Relaxed structures: Fm-3m GdSb(100) on P-3m1 SrMg2N2(0001)

5 cells of GdSb(100) on 9 of SrMg2N2(0001), with [001] along [1-100]; the film is strained by +4.1% and +0.2% in the plane and −0.4% along its normal. The learned potential PET-MAD placed the film on the substrate, for up to three pairs of terminations. DFT then relaxed up to 6 Å on each side of the interface, with the rest of the substrate held and the rest of the film rigid, and the same atoms of each slab alone.

The interface (20 Gd, 54 Mg, 54 N, 20 Sb and 27 Sr atoms), relaxed in r2SCAN+rVV10:
175
Lattice="0 6.24 0 -16.212 -3.12 0 0 0 43.2" pbc="T T F"
Mg -14.411 -2.079 6.857
Mg -10.809 -2.079 6.857
Mg -12.61 1.041 6.857
Mg -9.007 1.041 6.857
Mg -5.405 1.041 6.857
Mg -1.802 1.041 6.857
Mg -7.206 4.161 6.857
Mg -3.603 4.161 6.857
Mg -0.001 4.161 6.857
N -12.61 -1.041 7.441
N -9.007 -1.041 7.441
N -14.411 2.079 7.441
N -10.808 2.079 7.441
N -7.206 2.079 7.441
N -3.603 2.079 7.441
N 0 2.079 7.441
N -5.404 5.199 7.441
N -1.802 5.199 7.441
Sr -16.203 -3.114 9.211
Sr -14.402 0.006 9.211
Sr -10.799 0.006 9.211
Sr -7.196 0.006 9.211
Sr -3.594 0.006 9.211
Sr -12.6 3.126 9.211
Sr -8.998 3.126 9.211
Sr -5.395 3.126 9.211
Sr -1.792 3.126 9.211
N -14.409 -2.08 11.002
N -10.806 -2.08 11.002
N -16.21 1.04 11.002
N -12.607 1.04 11.002
N -9.005 1.04 11.002
N -5.402 1.04 11.002
N -1.799 1.04 11.002
N -7.203 4.16 11.002
N -3.601 4.16 11.002
Mg -12.609 -1.04 11.551
Mg -9.007 -1.04 11.551
Mg -5.404 -1.04 11.551
Mg -14.411 2.08 11.551
Mg -10.808 2.08 11.551
Mg -7.205 2.08 11.551
Mg -3.603 2.08 11.551
Mg 0 2.08 11.551
Mg -1.801 5.2 11.551
Mg -14.411 -2.08 13.206
Mg -10.808 -2.08 13.206
Mg -12.609 1.04 13.206
Mg -9.007 1.04 13.206
Mg -5.404 1.04 13.206
Mg -1.801 1.04 13.206
Mg -7.205 4.16 13.206
Mg -3.603 4.16 13.206
Mg 0 4.16 13.206
N -12.609 -1.04 13.767
N -9.007 -1.04 13.767
N -5.404 -1.04 13.767
N -14.411 2.08 13.767
N -10.808 2.08 13.767
N -7.205 2.08 13.767
N -3.603 2.08 13.767
N 0 2.08 13.767
N -1.801 5.2 13.767
Sr -14.411 0 15.545
Sr -10.808 0 15.545
Sr -7.205 0 15.545
Sr -3.603 0 15.545
Sr 0 0 15.545
Sr -12.609 3.12 15.545
Sr -9.007 3.12 15.545
Sr -5.404 3.12 15.545
Sr -1.801 3.12 15.545
N -14.411 -2.08 17.324
N -10.808 -2.08 17.324
N -12.609 1.04 17.324
N -9.007 1.04 17.324
N -5.404 1.04 17.324
N -1.801 1.04 17.324
N -7.205 4.16 17.324
N -3.603 4.16 17.324
N 0 4.16 17.324
Mg -12.609 -1.04 17.885
Mg -9.007 -1.04 17.885
Mg -5.404 -1.04 17.885
Mg -14.411 2.08 17.885
Mg -10.808 2.08 17.885
Mg -7.205 2.08 17.885
Mg -3.603 2.08 17.885
Mg 0 2.08 17.885
Mg -1.801 5.2 17.885
Mg -14.41 -2.08 19.541
Mg -10.83 -2.067 19.549
Mg -9.013 1.024 19.538
Mg -1.802 1.04 19.541
Mg -5.382 1.053 19.549
Mg -7.199 4.144 19.538
Mg 0 4.162 19.543
Mg -12.606 1.045 19.565
Mg -3.605 4.165 19.565
N -8.99 -1.062 20.136
N -12.613 -1.022 20.087
N -5.442 -1.031 20.095
N -14.428 2.08 20.092
N -10.77 2.089 20.095
N -7.221 2.058 20.136
N -3.599 2.098 20.087
N 0 2.07 20.118
N -1.784 5.2 20.092
Sr -7.119 0.007 21.822
Sr -9.092 3.127 21.822
Sr -14.39 -0.016 21.891
Sr -10.812 -0.003 21.936
Sr -3.569 0.008 21.881
Sr 0 0.048 21.888
Sr -12.643 3.128 21.882
Sr -5.399 3.117 21.935
Sr -1.821 3.104 21.892
N -5.427 1.02 23.423
N -12.629 1.063 23.362
N -10.784 4.14 23.423
N -3.583 4.183 23.362
N -14.376 -2.102 23.584
N -1.836 1.018 23.584
Mg -12.602 -0.918 24.225
Mg -3.61 2.202 24.225
Mg -5.198 -0.936 24.343
Mg -11.014 2.184 24.343
Mg 0 1.85 24.424
Mg -14.294 2.087 24.373
Mg -1.918 5.207 24.373
Mg -9.092 -1.288 24.506
N -9.184 0.933 24.498
Mg -7.12 1.832 24.506
N -7.028 4.054 24.498
N 0 4.095 24.46
Gd 0 4.022 26.732
Gd -9.492 0.888 26.771
Gd -6.72 4.009 26.771
Sb -12.903 0.831 26.861
Sb -3.309 3.951 26.861
Sb -6.312 0.862 27.074
Sb 0 0.878 27.105
Sb -9.9 3.982 27.074
Gd -13.049 -2.3 27.285
Gd -3.162 0.82 27.284
Gd -12.973 0.855 30.145
Sb -9.731 0.864 30.135
Sb -6.479 3.983 30.135
Gd -3.237 3.975 30.145
Sb 0.001 3.99 30.145
Sb -12.967 -2.265 30.224
Gd -6.556 0.862 30.155
Sb -3.244 0.855 30.224
Gd 0.001 0.866 30.179
Gd -9.655 3.982 30.155
Sb -12.97 0.863 33.227
Sb -6.486 0.863 33.227
Sb -0.001 0.863 33.227
Sb -9.728 3.983 33.227
Sb -3.243 3.983 33.227
Gd -12.965 -2.26 33.301
Gd -16.208 0.86 33.301
Gd -9.723 0.86 33.301
Gd -3.238 0.86 33.301
Gd -6.481 3.98 33.301
Gd -12.973 0.86 36.198
Gd -6.489 0.86 36.198
Gd -0.004 0.86 36.198
Gd -9.731 3.98 36.198
Gd -3.246 3.98 36.198
Sb -12.972 -2.259 36.426
Sb -9.729 0.862 36.426
Sb -3.244 0.862 36.426
Sb -6.487 3.982 36.426
Sb -0.002 3.982 36.426

The strained slab of Fm-3m GdSb(100) alone (20 Gd and 20 Sb atoms), relaxed in r2SCAN+rVV10:
40
Lattice="0 6.24 0 -16.212 -3.12 0 0 0 23.04" pbc="T T F"
Sb -12.972 0.86 6.785
Sb -6.487 0.86 6.785
Sb -0.002 0.86 6.785
Sb -9.729 3.98 6.785
Sb -3.244 3.98 6.785
Gd -12.972 -2.26 6.997
Gd -9.73 0.86 6.997
Gd -3.245 0.86 6.997
Gd -6.487 3.98 6.997
Gd -0.002 3.98 6.997
Gd -12.972 0.858 9.926
Gd -6.487 0.858 9.926
Gd -0.002 0.858 9.926
Gd -9.729 3.978 9.926
Gd -3.244 3.978 9.926
Sb -12.972 -2.262 10.002
Sb -9.73 0.858 10.002
Sb -3.245 0.858 10.002
Sb -6.487 3.978 10.002
Sb -0.003 3.978 10.002
Sb -12.976 0.856 13.023
Sb -6.491 0.856 13.023
Sb -0.006 0.856 13.023
Sb -9.733 3.976 13.023
Sb -3.248 3.976 13.023
Gd -12.971 -2.268 13.096
Gd -9.728 0.852 13.096
Gd -3.244 0.853 13.096
Gd -6.486 3.973 13.096
Gd -0.001 3.973 13.096
Gd -12.979 0.853 15.994
Gd -6.494 0.853 15.994
Gd -0.009 0.853 15.994
Gd -9.736 3.973 15.994
Gd -3.252 3.973 15.994
Sb -12.977 -2.266 16.221
Sb -9.735 0.854 16.221
Sb -3.25 0.854 16.221
Sb -6.492 3.974 16.221
Sb -0.007 3.974 16.221
